Relaxed structures from a DFT study of these cases:
- WF6 adsorbed on a full inhibitor layer of (dimethylamino)trimethylsilane (bound by SiMe3(NMe2) + H* → SiC3H9* + C2H7N; 2.8 per nm²) on amorphous SiO2 with 4.1 OH per nm²
- the reaction WF6 → WF5* + F* at a full inhibitor layer of (dimethylamino)trimethylsilane (bound by SiMe3(NMe2) + H* → SiC3H9* + C2H7N; 2.8 per nm²) on amorphous SiO2 with 4.1 OH per nm²
- the reaction O-[C3H9Si]* + WF6 → O-WF5* + [C3H9Si]F at a full inhibitor layer of (dimethylamino)trimethylsilane (bound by SiMe3(NMe2) + H* → SiC3H9* + C2H7N; 2.8 per nm²) on amorphous SiO2 with 4.1 OH per nm²
- the reaction O-H* + WF6 → O-WF5* + HF at a full inhibitor layer of (dimethylamino)trimethylsilane (bound by SiMe3(NMe2) + H* → SiC3H9* + C2H7N; 2.8 per nm²) on amorphous SiO2 with 4.1 OH per nm²
- WF6 adsorbed on a full inhibitor layer of (dimethylamino)trimethylsilane (bound by SiMe3(NMe2) + H* → SiC3H9* + C2H7N; 2.8 per nm²), less one molecule per cell, on amorphous SiO2 with 4.1 OH per nm²
- the reaction WF6 → WF5* + F* at a full inhibitor layer of (dimethylamino)trimethylsilane (bound by SiMe3(NMe2) + H* → SiC3H9* + C2H7N; 2.8 per nm²), less one molecule per cell, on amorphous SiO2 with 4.1 OH per nm²
- the reaction O-H* + WF6 → O-WF5* + HF at a full inhibitor layer of (dimethylamino)trimethylsilane (bound by SiMe3(NMe2) + H* → SiC3H9* + C2H7N; 2.8 per nm²), less one molecule per cell, on amorphous SiO2 with 4.1 OH per nm²
- the reaction O-[C3H9Si]* + WF6 → O-WF5* + [C3H9Si]F at a full inhibitor layer of (dimethylamino)trimethylsilane (bound by SiMe3(NMe2) + H* → SiC3H9* + C2H7N; 2.8 per nm²), less one molecule per cell, on amorphous SiO2 with 4.1 OH per nm²

They can include metastable forms and reference structures, such as a clean host or a free molecule. Learned potentials proposed many of the starting structures, and made any amorphous part.

A slab (C12H44O60Si33), relaxed in r2SCAN+rVV10 with the first 34 atoms held:
149
Lattice="12.0481 0 0 -0.1842 12.0409 0 0 0 27.5" pbc="T T F"
H 6.495 8.504 6
H 1.397 2.37 6.221
H 5.891 4.253 6.189
H 11.44 11.547 6.235
O 0.269 11.591 6.618
O 0.771 2.226 6.933
O 8.161 3.645 7.092
H 10.633 4.226 7.212
Si 6.606 3.958 7.436
Si 6.571 8.685 7.449
Si 0.771 0.764 7.654
O 7.192 10.182 7.743
H 2.94 4.14 7.884
Si 9.444 3.98 8.027
O 5.941 2.668 8.148
O 7.549 7.546 8.092
O 5.076 8.57 8.086
O 2.237 0.405 8.21
O 6.488 5.182 8.481
O 9.145 0.083 8.704
O 11.695 0.874 8.784
O 9.067 5.368 8.81
O 3.884 10.753 8.875
O 9.703 2.679 8.951
Si 7.654 6.183 8.968
Si 7.948 10.878 9
Si 3.326 0.06 9.347
Si 10.2 1.178 9.301
Si 4.285 9.267 9.312
O 8.806 9.659 9.647
O 2.968 8.441 9.835
O 6.863 11.426 10.101
O 5.329 9.28 10.562
O 2.308 11.819 10.685
Si 3.008 4.299 9.329
O 3.022 5.895 9.455
O 4.472 1.162 9.662
Si 5.358 2.517 9.658
O 4.372 3.742 9.99
O 1.794 3.606 10.153
O 7.299 6.459 10.514
Si 2.856 7.018 10.572
O 6.545 2.644 10.761
O 10.333 1.096 10.909
Si 9.212 9.49 11.213
O 1.413 6.771 11.275
O 10.684 10.049 11.502
O 11.747 3.25 11.581
O 4.145 7.029 11.573
Si 1.314 3.315 11.677
O 9.022 7.971 11.704
Si 7.109 11.478 11.718
O 9.048 3.176 11.769
Si 10.453 2.355 11.94
Si 7.69 7.079 11.941
Si 4.982 8.394 11.913
Si 7.598 2.466 11.975
Si 2.001 0.297 12.127
O 7.891 0.881 12.074
O 8.198 10.372 12.096
O 1.999 1.93 12.213
O 0.307 11.865 12.374
O 6.423 7.961 12.523
O 1.728 4.573 12.647
Si 1.183 6.112 12.748
Si 11.392 10.658 12.823
O 5.905 11.215 12.774
O 4.004 9.236 12.879
O 8.01 5.953 13.037
O 2.749 11.598 13.23
O 10.69 1.846 13.446
O 7.056 2.875 13.448
O 11.728 6.094 13.356
O 0.232 9.412 13.353
O 1.94 7.204 13.702
Si 3.359 10.272 13.943
O 10.339 11.304 13.898
Si 1.137 8.491 14.335
Si 5.916 11.324 14.417
Si 10.194 0.753 14.53
Si 8.339 6.142 14.626
H 6.653 7.582 14.743
O 6.068 0.847 14.802
O 8.64 1.134 14.823
Si 7.243 1.949 14.784
H 4.128 3.06 14.796
H 4.862 4.67 14.77
O 9.719 6.992 14.758
Si 11.256 6.532 14.874
O 2.282 9.492 14.872
H 1.931 0.752 15.028
O 4.509 10.742 14.951
O 7.101 10.52 15.139
O 7.097 6.943 15.31
C 4.403 3.918 15.417
O 8.652 4.777 15.39
O 0.092 7.827 15.372
H 1.408 2.336 15.593
H 7.97 4.172 15.732
H 3.478 4.343 15.816
O 10.937 0.888 15.941
C 1.669 1.325 15.92
O 11.533 5.346 15.909
O 6.992 2.886 16.083
H -0.087 10.231 16.072
H 9.699 9.537 16.178
H 2.568 1.386 16.535
Si 0.248 0.543 16.827
Si 5.556 3.435 16.792
H 8.749 8.192 16.797
Si 7.406 10.255 16.772
C 8.952 9.253 16.921
H 5.713 8.454 16.972
C 0.225 10.74 16.982
H 1.253 10.442 17.199
H 4.686 1.159 17.295
H 6.439 5.705 17.271
H 8.781 0.319 17.374
H 10.209 3.111 17.441
H 1.554 3.683 17.411
H 7.036 0.544 17.493
C 5.945 9.372 17.516
H 5.05 9.998 17.524
Si 11.599 5.172 17.561
H 1.988 5.372 17.686
C 7.662 11.875 17.658
H 11.635 10.366 17.786
C 4.858 2.079 17.858
H 9.283 4.524 17.936
C 6.032 4.878 17.855
H 9.387 9.407 17.912
C 1.278 4.585 17.958
C 10.238 4.009 18.062
H 0.033 7.553 18.096
H 10.352 7.223 18.185
H 3.902 2.402 18.28
H 5.151 5.25 18.386
C 11.339 6.813 18.402
H 6.172 9.093 18.549
C 0.053 1.203 18.555
H 0.13 2.283 18.636
H 6.769 4.583 18.606
H 5.526 1.852 18.691
H 7.701 11.673 18.734
H 11.137 0.898 18.971
H 1.4 4.385 19.025
H 10.325 3.705 19.108
H 0.835 0.762 19.18
H 11.412 6.686 19.486

A slab (C12F6H44O60Si33W), relaxed in r2SCAN+rVV10 with the first 34 atoms held:
156
Lattice="12.0481 0 0 -0.1842 12.0409 0 0 0 30" pbc="T T F"
H 6.495 8.504 6
H 1.397 2.37 6.221
H 5.891 4.253 6.189
H 11.44 11.547 6.235
O 0.269 11.591 6.618
O 0.771 2.226 6.933
O 8.161 3.645 7.092
H 10.633 4.226 7.212
Si 6.606 3.958 7.436
Si 6.571 8.685 7.449
Si 0.771 0.764 7.654
O 7.192 10.182 7.744
H 2.94 4.14 7.884
Si 9.444 3.98 8.027
O 5.941 2.668 8.148
O 7.549 7.546 8.092
O 5.076 8.57 8.086
O 2.237 0.405 8.21
O 6.488 5.182 8.481
O 9.145 0.083 8.704
O 11.695 0.874 8.784
O 9.067 5.368 8.81
O 3.884 10.753 8.875
O 9.703 2.679 8.951
Si 7.654 6.183 8.968
Si 7.948 10.878 9.001
Si 3.326 0.06 9.346
Si 10.2 1.178 9.301
Si 4.285 9.267 9.312
O 8.806 9.659 9.647
O 2.968 8.441 9.835
O 6.863 11.426 10.101
O 5.329 9.28 10.562
O 2.308 11.819 10.685
Si 2.956 4.319 9.323
O 4.457 1.182 9.666
Si 5.326 2.55 9.658
O 2.798 5.859 9.754
O 1.736 3.432 9.894
O 4.335 3.783 9.962
O 7.353 6.491 10.535
O 6.465 2.722 10.811
Si 2.903 7.103 10.76
O 10.141 0.916 10.893
O 11.548 2.976 11.034
Si 9.305 9.535 11.184
Si 1.057 3.187 11.329
O 10.817 10.023 11.428
O 4.266 7.132 11.641
O 8.998 3.143 11.735
O 9.084 8.035 11.703
Si 7.156 11.478 11.721
Si 10.351 2.244 11.807
O 1.677 7.011 11.831
Si 7.528 2.508 12.009
Si 7.747 7.154 11.959
Si 5.042 8.523 11.989
Si 2.074 0.385 12.104
O 7.759 0.924 12.103
O 1.851 1.983 12.072
O 8.366 10.494 12.063
O 1.028 4.489 12.239
O 6.502 8.069 12.549
O 0.497 11.752 12.486
Si 11.506 10.576 12.782
Si 1.43 5.846 12.942
O 3.993 9.398 12.914
O 6.058 11.091 12.862
O 8.154 6.068 13.073
O 3.06 11.978 13.126
O 10.854 1.833 13.27
O 0.281 9.27 13.317
O 7.141 2.922 13.531
F 2.806 5.439 13.602
O 10.45 11.251 13.828
Si 3.458 10.61 13.898
O 0.344 6.258 14.035
Si 10.43 0.743 14.399
Si 6.087 11.305 14.502
Si 8.688 6.088 14.615
O 2.47 7.806 14.598
Si 1.202 8.935 14.595
O 8.893 1.127 14.723
O 10.018 7.036 14.738
Si 7.502 1.95 14.805
F 4.766 6.196 14.76
O 2.134 10.233 14.794
O 6.351 0.829 14.862
O 4.592 10.921 14.976
O 9.16 4.639 15.132
H 4.936 4.082 15.233
H 6.876 7.281 15.169
Si 11.522 6.843 15.287
O 7.184 10.438 15.289
H 4.376 2.459 15.618
O 7.484 6.643 15.555
F 4.975 8.438 15.58
H 2.349 0.945 15.728
O 11.332 0.906 15.69
H 8.543 4.118 15.674
O 0.175 8.301 15.66
W 3.655 7.158 15.859
H 1.766 2.572 16.084
C 4.685 3.412 16.054
O 7.442 2.816 16.17
F 2.514 5.755 16.222
H 9.735 9.168 16.418
C 1.887 1.568 16.499
H 3.826 3.82 16.587
O 11.644 5.938 16.589
Si 7.595 10.29 16.911
Si 0.259 0.852 17.019
H 8.556 7.988 17.01
F 2.88 8.356 17.054
C 8.915 9.008 17.121
H 11.567 10.473 17.122
H 9.36 11.983 17.121
Si 6.124 3.136 17.182
H 2.591 1.63 17.332
H 1.248 10.721 17.349
H 7.997 0.733 17.371
F 4.578 6.582 17.367
C 8.367 11.857 17.55
H 6.925 5.436 17.636
H 5.184 10.361 17.579
C 0.261 11.124 17.588
H 5.509 0.781 17.704
H 11.263 2.875 17.937
H 5.894 8.783 17.905
C 6.089 9.856 17.923
H 1.279 4.018 18.1
H 9.313 9.129 18.134
C 6.635 4.57 18.233
Si 11.772 5.964 18.248
C 5.737 1.68 18.28
C 11.485 1.882 18.33
H 9.833 4.427 18.431
H 0.993 8.086 18.499
H 11.307 8.382 18.562
H 8.487 11.746 18.632
H 10.546 1.433 18.658
H 2.087 5.447 18.741
H 9.357 6.104 18.674
H 0.126 11.04 18.669
C 1.154 4.879 18.756
H 4.841 1.932 18.857
H 7.478 4.286 18.867
H 5.814 4.874 18.886
C 10.134 5.367 18.895
C 0.044 7.689 18.863
H 6.529 1.446 18.993
H 6.258 10.144 18.964
H 0.08 2.002 19.205
H 1.007 4.508 19.774
H 10.155 5.218 19.977
H 0.083 7.679 19.956

A slab (C12F6H44O60Si33W), relaxed in r2SCAN+rVV10 with the first 34 atoms held:
156
Lattice="12.0481 0 0 -0.1842 12.0409 0 0 0 30" pbc="T T F"
H 6.495 8.504 6
H 1.397 2.37 6.221
H 5.891 4.253 6.189
H 11.44 11.547 6.235
O 0.269 11.591 6.618
O 0.771 2.226 6.933
O 8.161 3.645 7.092
H 10.633 4.226 7.212
Si 6.606 3.958 7.436
Si 6.571 8.685 7.449
Si 0.771 0.764 7.654
O 7.192 10.182 7.744
H 2.94 4.14 7.884
Si 9.444 3.98 8.027
O 5.941 2.668 8.148
O 7.549 7.546 8.092
O 5.076 8.57 8.086
O 2.237 0.405 8.21
O 6.488 5.182 8.481
O 9.145 0.083 8.704
O 11.695 0.874 8.784
O 9.067 5.368 8.81
O 3.884 10.753 8.875
O 9.703 2.679 8.951
Si 7.654 6.183 8.968
Si 7.948 10.878 9.001
Si 3.326 0.06 9.346
Si 10.2 1.178 9.301
Si 4.285 9.267 9.312
O 8.806 9.659 9.647
O 2.968 8.441 9.835
O 6.863 11.426 10.101
O 5.329 9.28 10.562
O 2.308 11.819 10.685
Si 2.959 4.324 9.325
O 4.456 1.183 9.665
Si 5.327 2.55 9.659
O 2.801 5.864 9.76
O 1.737 3.447 9.906
O 4.338 3.784 9.962
O 7.351 6.494 10.532
O 6.465 2.716 10.815
Si 2.902 7.107 10.767
O 10.159 0.927 10.893
O 11.551 3.014 11.049
Si 9.304 9.528 11.181
Si 1.064 3.2 11.344
O 10.822 10.008 11.404
O 4.265 7.137 11.648
O 9.002 3.149 11.727
O 9.089 8.027 11.706
Si 7.161 11.48 11.72
Si 10.36 2.258 11.805
O 1.681 7.01 11.848
Si 7.537 2.506 12.007
Si 7.75 7.149 11.958
Si 5.048 8.525 11.994
Si 2.07 0.386 12.101
O 7.781 0.923 12.1
O 1.849 1.983 12.072
O 8.362 10.484 12.059
O 1.068 4.484 12.282
O 6.507 8.061 12.545
O 0.491 11.753 12.472
Si 11.507 10.569 12.755
O 4.004 9.4 12.931
O 6.059 11.11 12.863
Si 1.447 5.854 12.973
O 8.162 6.037 13.046
O 3.053 11.98 13.123
O 10.868 1.829 13.261
O 0.299 9.274 13.296
O 7.158 2.923 13.53
F 2.832 5.48 13.64
O 10.429 11.233 13.78
Si 3.461 10.621 13.902
O 0.358 6.261 14.071
Si 10.448 0.719 14.371
Si 6.091 11.328 14.503
Si 8.767 5.959 14.557
O 2.456 7.818 14.641
Si 1.194 8.956 14.593
O 8.926 1.129 14.73
Si 7.539 1.96 14.81
F 4.808 6.254 14.829
O 10.007 7.007 14.753
O 2.137 10.243 14.803
O 6.379 0.848 14.871
O 9.373 4.495 14.896
O 4.59 10.963 14.976
H 5.026 4.082 15.199
H 6.683 6.386 15.21
Si 11.518 6.862 15.306
O 7.176 10.451 15.288
O 11.406 0.802 15.63
H 4.424 2.489 15.626
H 8.881 4.023 15.586
O 7.568 6.34 15.584
O 0.147 8.34 15.65
F 4.893 8.513 15.659
H 2.376 1.062 15.932
W 3.631 7.191 15.914
H 1.73 2.706 15.985
C 4.76 3.442 16.039
O 7.514 2.83 16.173
F 2.534 5.745 16.253
H 9.728 9.14 16.539
C 1.83 1.778 16.554
H 3.912 3.887 16.56
O 11.634 6.002 16.643
H 8.436 7.953 16.816
Si 7.575 10.278 16.908
Si 0.176 1.09 17.03
F 2.803 8.322 17.128
C 8.821 8.928 17.11
H 9.383 11.931 17.062
Si 6.19 3.142 17.178
H 0.747 10.794 17.324
H 8.042 0.702 17.384
H 2.45 1.988 17.429
H 11.106 3.227 17.39
F 4.583 6.62 17.41
C 8.409 11.819 17.535
H 5.543 0.783 17.646
H 5.161 10.421 17.567
H 6.983 5.429 17.736
C 6.057 9.92 17.936
C 0.197 11.517 17.933
C 11.205 2.315 17.985
H 5.847 8.849 17.971
C 5.77 1.669 18.241
H 10.201 1.926 18.17
H 1.251 4.195 18.243
H 9.088 8.888 18.171
H 11.286 11.068 18.198
C 6.668 4.544 18.288
Si 11.74 6.134 18.304
H 11.296 8.574 18.428
H 0.976 8.257 18.532
H 9.309 6.256 18.647
H 8.577 11.702 18.611
H 9.837 4.574 18.672
H 4.866 1.921 18.806
C -0.006 7.891 18.832
H 11.65 2.583 18.945
H 7.486 4.237 18.945
H 5.821 4.821 18.92
C 1.119 5.075 18.873
H 2.052 5.643 18.851
H 0.763 11.658 18.857
H 6.545 1.415 18.966
C 10.1 5.583 18.987
H 6.23 10.256 18.961
H 0.963 4.737 19.9
H -0.061 7.943 19.924
H 10.106 5.604 20.08

A slab (C12H44O60Si33), relaxed in r2SCAN+rVV10 with the first 34 atoms held:
149
Lattice="12.0481 0 0 -0.1842 12.0409 0 0 0 27.5" pbc="T T F"
H 6.495 8.504 6
H 1.397 2.37 6.221
H 5.891 4.253 6.189
H 11.44 11.547 6.235
O 0.269 11.591 6.618
O 0.771 2.226 6.933
O 8.161 3.645 7.092
H 10.633 4.226 7.212
Si 6.606 3.958 7.436
Si 6.571 8.685 7.449
Si 0.771 0.764 7.654
O 7.192 10.182 7.743
H 2.94 4.14 7.884
Si 9.444 3.98 8.027
O 5.941 2.668 8.148
O 7.549 7.546 8.092
O 5.076 8.57 8.086
O 2.237 0.405 8.21
O 6.488 5.182 8.481
O 9.145 0.083 8.704
O 11.695 0.874 8.784
O 9.067 5.368 8.81
O 3.884 10.753 8.875
O 9.703 2.679 8.951
Si 7.654 6.183 8.968
Si 7.948 10.878 9
Si 3.326 0.06 9.347
Si 10.2 1.178 9.301
Si 4.285 9.267 9.312
O 8.806 9.659 9.647
O 2.968 8.441 9.835
O 6.863 11.426 10.101
O 5.329 9.28 10.562
O 2.308 11.819 10.685
Si 3.024 4.308 9.327
O 3.076 5.902 9.462
O 4.474 1.155 9.657
Si 5.362 2.506 9.664
O 4.374 3.728 9.994
O 1.787 3.653 10.145
O 7.291 6.465 10.512
Si 2.877 7.025 10.573
O 6.516 2.599 10.809
O 10.331 1.096 10.902
Si 9.194 9.452 11.211
O 1.426 6.789 11.254
O 11.707 3.301 11.525
O 10.672 10.003 11.465
O 4.129 7.058 11.613
O 9.016 3.154 11.735
Si 1.274 3.349 11.652
O 9.011 7.938 11.729
Si 7.109 11.452 11.723
Si 10.441 2.374 11.906
Si 4.975 8.423 11.937
Si 7.595 2.416 12.004
Si 7.661 7.064 11.96
Si 1.952 0.327 12.097
O 7.922 0.838 12.095
O 8.186 10.334 12.098
O 1.945 1.958 12.184
O 0.254 11.885 12.263
O 6.411 7.96 12.524
O 1.674 4.592 12.651
Si 1.168 6.143 12.717
Si 11.399 10.652 12.747
O 5.909 11.204 12.787
O 3.986 9.294 12.884
O 7.955 5.887 13.011
O 0.3 9.437 13.247
O 2.646 11.641 13.243
O 11.685 6.198 13.252
O 10.754 1.842 13.387
O 7.112 2.782 13.512
O 1.91 7.204 13.723
O 10.366 11.275 13.849
Si 3.305 10.333 13.932
Si 1.122 8.527 14.296
O 9.437 4.161 14.391
Si 8.628 5.576 14.447
Si 5.922 11.228 14.438
Si 10.348 0.739 14.488
H 5.175 4.518 14.742
H 4.062 3.145 14.793
Si 11.271 6.568 14.796
O 9.678 6.778 14.803
O 6.324 0.703 14.906
O 8.837 1.125 14.946
Si 7.41 1.89 14.86
H 10.244 4.1 14.917
O 2.249 9.52 14.878
O 4.421 10.882 14.933
H 5.619 7.306 14.975
O 6.89 10.158 15.149
O -0.008 7.923 15.298
C 4.542 3.918 15.4
O 7.508 5.51 15.605
H 4.275 8.247 15.658
O 11.327 0.882 15.753
H 3.761 4.58 15.78
O 11.711 5.348 15.754
H 7.433 4.597 15.933
C 5.266 7.839 15.859
O 7.079 2.822 16.15
H 8.798 8.236 16.388
Si 6.474 9.139 16.43
H 10.825 9.864 16.396
H 2.074 3.582 16.623
H 5.161 7.093 16.653
H 4.457 0.952 16.765
H 0.535 2.747 16.754
Si 5.55 3.188 16.79
H 1.503 11.131 16.764
H 9.38 10.715 16.929
H 2.244 6.593 16.973
C 7.999 8.331 17.12
Si 11.536 0.113 17.214
C 1.166 3.502 17.224
C 10.436 10.546 17.155
H 1.883 0.754 17.314
Si 0.274 5.126 17.292
H 7.742 7.322 17.449
C 4.758 1.677 17.522
H 4.747 10.583 17.529
C 1.124 11.881 17.464
C 1.454 6.5 17.724
H 6.33 5.334 17.794
H 0.955 7.467 17.808
C 5.718 10.165 17.794
H 8.38 8.887 17.976
H 3.866 1.978 18.078
H 10.487 10.032 18.118
H 6.384 10.987 18.072
H 5.428 1.177 18.224
H 1.447 3.146 18.219
H 10.146 4.315 18.151
C 5.86 4.418 18.152
H 9.745 1.432 18.262
C 10.853 5.1 18.435
H 10.319 6.054 18.394
C 10.773 1.179 18.54
H 1.328 11.519 18.475
H 4.906 4.691 18.613
H 11.313 2.111 18.707
H 1.936 6.285 18.682
H 5.588 9.538 18.682
H 6.492 3.99 18.933
H 10.735 0.64 19.491
H 11.145 4.923 19.473

A slab (C12F6H44O60Si33W), relaxed in r2SCAN+rVV10 with the first 34 atoms held:
156
Lattice="12.0481 0 0 -0.1842 12.0409 0 0 0 30" pbc="T T F"
H 6.495 8.504 6
H 1.397 2.37 6.221
H 5.891 4.253 6.189
H 11.44 11.547 6.235
O 0.269 11.591 6.618
O 0.771 2.226 6.933
O 8.161 3.645 7.092
H 10.633 4.226 7.212
Si 6.606 3.958 7.436
Si 6.571 8.685 7.449
Si 0.771 0.764 7.654
O 7.192 10.182 7.744
H 2.94 4.14 7.884
Si 9.444 3.98 8.027
O 5.941 2.668 8.148
O 7.549 7.546 8.092
O 5.076 8.57 8.086
O 2.237 0.405 8.21
O 6.488 5.182 8.481
O 9.145 0.083 8.704
O 11.695 0.874 8.784
O 9.067 5.368 8.81
O 3.884 10.753 8.875
O 9.703 2.679 8.951
Si 7.654 6.183 8.968
Si 7.948 10.878 9.001
Si 3.326 0.06 9.346
Si 10.2 1.178 9.301
Si 4.285 9.267 9.312
O 8.806 9.659 9.647
O 2.968 8.441 9.835
O 6.863 11.426 10.101
O 5.329 9.28 10.562
O 2.308 11.819 10.685
Si 3.016 4.311 9.33
O 3.036 5.903 9.488
O 4.475 1.16 9.664
Si 5.363 2.515 9.665
O 4.374 3.738 9.991
O 1.788 3.632 10.143
O 7.264 6.486 10.493
Si 2.85 7.034 10.596
O 6.533 2.638 10.8
O 10.333 1.094 10.905
Si 9.187 9.459 11.213
O 1.405 6.791 11.302
O 11.729 3.279 11.549
O 10.668 10.001 11.457
O 4.112 7.068 11.626
Si 1.295 3.337 11.658
O 9 7.944 11.723
Si 7.108 11.468 11.726
O 9.057 3.156 11.783
Si 10.471 2.346 11.937
Si 7.656 7.057 11.94
Si 4.982 8.419 11.94
Si 7.614 2.442 11.991
Si 1.955 0.329 12.09
O 7.922 0.862 12.066
O 8.186 10.349 12.103
O 1.976 1.955 12.191
O 0.249 11.904 12.225
O 6.413 7.942 12.53
O 1.702 4.577 12.654
Si 11.448 10.635 12.713
Si 1.162 6.112 12.763
O 5.923 11.259 12.818
O 7.991 5.821 12.908
O 4.026 9.308 12.901
O 0.407 9.433 13.121
O 2.638 11.629 13.226
O 10.798 1.807 13.419
O 11.696 6.088 13.363
O 7.128 2.8 13.509
O 1.909 7.176 13.757
Si 3.314 10.342 13.93
O 10.461 11.221 13.876
Si 1.136 8.536 14.25
Si 8.511 5.684 14.429
Si 10.398 0.681 14.508
Si 5.9 11.3 14.47
H 4.649 3.699 14.599
O 9.282 4.253 14.595
O 8.838 1.007 14.834
Si 7.476 1.862 14.795
Si 11.198 6.623 14.835
O 9.604 6.86 14.751
O 6.308 0.782 14.942
O 2.261 9.514 14.857
O 4.394 10.95 14.935
H 2.796 1.446 14.959
H 3.367 4.756 15.158
H 5.246 7.598 15.152
O -0.075 8.017 15.195
O 6.846 10.23 15.212
H 9.983 4.234 15.261
O 7.189 5.877 15.339
C 4.229 4.171 15.492
H 1.475 2.307 15.754
O 11.257 0.827 15.854
C 2.423 1.79 15.926
H 4.975 4.866 15.877
O 11.538 5.595 16.035
C 5.05 8.087 16.108
H 4.055 8.528 16.084
O 7.432 2.811 16.157
H 7.323 6.22 16.226
H 8.534 8.103 16.431
H -0.114 9.903 16.389
H 2.219 0.907 16.532
Si 6.363 9.332 16.56
Si 3.692 2.883 16.715
H 2.366 6.108 16.817
H 1.288 10.91 16.759
H 5.031 7.299 16.868
H 9.07 10.864 16.907
F 4.954 1.938 17.069
C 0.294 10.619 17.1
H 1.743 7.718 17.185
C 7.841 8.408 17.216
Si 11.376 0.014 17.311
F 8.702 4.908 17.397
C 1.734 6.674 17.504
H 4.876 11.076 17.535
F 9.554 2.535 17.591
Si -0.017 6.031 17.593
H 10.858 8.237 17.66
C 9.503 11.415 17.745
H 7.504 7.517 17.758
W 7.881 3.289 17.857
H 8.402 9 17.935
C 5.74 10.499 17.869
H 8.993 0.168 18.017
H 0.097 3.616 18.072
F 6.345 4.275 18.135
H 0.411 10.097 18.054
H 6.514 11.205 18.176
H 2.264 4.142 18.31
C 10.925 7.351 18.292
H 0.932 1.564 18.425
C 3.182 3.565 18.364
H 2.205 6.633 18.49
H 9.918 6.97 18.463
F 7.214 1.735 18.578
C 11.847 4.506 18.623
H 9.572 10.732 18.596
C 0.001 1.06 18.689
H 3.963 4.212 18.767
H 5.443 9.931 18.756
H 10.805 4.38 18.921
H 11.348 1.802 19.064
H 3.024 2.749 19.074
H 11.328 7.667 19.26
H 0.233 0.376 19.512
H 0.397 4.555 19.535
F 8.431 3.659 19.601

A slab (C9F5H35O60Si32W), relaxed in r2SCAN+rVV10 with the first 34 atoms held:
142
Lattice="12.0481 0 0 -0.1842 12.0409 0 0 0 30" pbc="T T F"
H 6.495 8.504 6
H 1.397 2.37 6.221
H 5.891 4.253 6.189
H 11.44 11.547 6.235
O 0.269 11.591 6.618
O 0.771 2.226 6.933
O 8.161 3.645 7.092
H 10.633 4.226 7.212
Si 6.606 3.958 7.436
Si 6.571 8.685 7.449
Si 0.771 0.764 7.654
O 7.192 10.182 7.744
H 2.94 4.14 7.884
Si 9.444 3.98 8.027
O 5.941 2.668 8.148
O 7.549 7.546 8.092
O 5.076 8.57 8.086
O 2.237 0.405 8.21
O 6.488 5.182 8.481
O 9.145 0.083 8.704
O 11.695 0.874 8.784
O 9.067 5.368 8.81
O 3.884 10.753 8.875
O 9.703 2.679 8.951
Si 7.654 6.183 8.968
Si 7.948 10.878 9.001
Si 3.326 0.06 9.346
Si 10.2 1.178 9.301
Si 4.285 9.267 9.312
O 8.806 9.659 9.647
O 2.968 8.441 9.835
O 6.863 11.426 10.101
O 5.329 9.28 10.562
O 2.308 11.819 10.685
Si 3.023 4.302 9.324
O 3.073 5.897 9.448
O 4.475 1.156 9.659
Si 5.36 2.508 9.659
O 4.375 3.73 9.996
O 1.793 3.627 10.136
O 7.29 6.462 10.509
Si 2.872 7.019 10.559
O 6.534 2.618 10.782
O 10.323 1.094 10.906
O 1.407 6.777 11.213
Si 9.18 9.461 11.219
O 11.718 3.278 11.52
O 10.657 10.007 11.495
Si 1.284 3.327 11.646
O 4.123 7.048 11.6
O 9 7.947 11.733
Si 7.1 11.474 11.722
O 9.033 3.172 11.757
Si 10.447 2.367 11.912
Si 4.981 8.404 11.931
Si 7.598 2.445 11.983
Si 7.665 7.051 11.959
Si 1.952 0.304 12.106
O 7.915 0.865 12.093
O 8.166 10.346 12.1
O 1.946 1.937 12.191
O 0.252 11.867 12.283
O 6.41 7.934 12.528
O 1.675 4.586 12.624
Si 1.144 6.131 12.674
Si 11.382 10.649 12.783
O 5.885 11.263 12.776
O 4.012 9.273 12.896
O 8.001 5.854 12.976
O 11.659 6.167 13.208
O 2.637 11.592 13.242
O 0.243 9.428 13.329
O 10.733 1.871 13.415
O 7.079 2.834 13.478
O 1.894 7.19 13.668
Si 3.309 10.294 13.943
O 10.344 11.302 13.865
Si 1.108 8.481 14.313
Si 5.885 11.316 14.424
Si 10.317 0.757 14.507
Si 8.493 5.655 14.503
O 9.113 4.161 14.738
Si 7.383 1.92 14.79
Si 11.274 6.471 14.78
O 9.686 6.718 14.847
O 6.227 0.811 14.878
O 8.78 1.127 14.911
O 2.264 9.46 14.877
O 4.418 10.879 14.935
H 9.999 4.133 15.126
O 6.941 10.339 15.138
H 2.35 3.832 15.172
O 0.026 7.792 15.31
O 7.192 5.952 15.403
H 5.439 7.713 15.487
H 1.186 2.581 15.633
O 11.675 5.194 15.672
O 11.244 0.908 15.807
C 1.796 3.404 16.011
O 7.081 2.821 16.151
H 10.856 9.948 16.229
H 8.811 8.332 16.344
H 7.281 5.936 16.36
C 5.353 8.263 16.426
H 2.468 6.49 16.511
H 4.36 8.71 16.483
H 0.532 10.238 16.496
Si 6.673 9.567 16.611
H 2.526 2.991 16.71
F 4.996 4.396 16.721
Si 0.76 4.715 16.814
C 11.583 10.37 16.922
H 5.428 7.529 17.235
C 8.296 8.848 17.156
Si 11.505 0.133 17.263
C 1.826 6.149 17.327
H 1.875 0.609 17.387
F 4.996 1.886 17.469
H 8.958 9.629 17.535
H 5.128 11.263 17.554
W 6.158 3.305 17.653
H 1.241 7.001 17.679
H 9.099 0.146 17.785
H 11.546 9.776 17.839
C 6.089 10.837 17.847
H 11.112 3.314 17.943
C 1.017 0.767 18.044
F 7.241 4.802 17.957
H 8.137 8.134 17.969
H 6.798 11.658 17.976
H 2.482 5.833 18.143
C 11.76 4.141 18.24
C 10.005 0.434 18.322
H 0.985 1.82 18.314
H 9.895 1.482 18.605
H 11.12 4.965 18.567
F 7.278 2.322 18.747
H 5.957 10.368 18.826
H 1.199 0.196 18.96
H 0.298 3.819 19.103
F 5.206 3.756 19.187
H 9.86 11.887 19.242
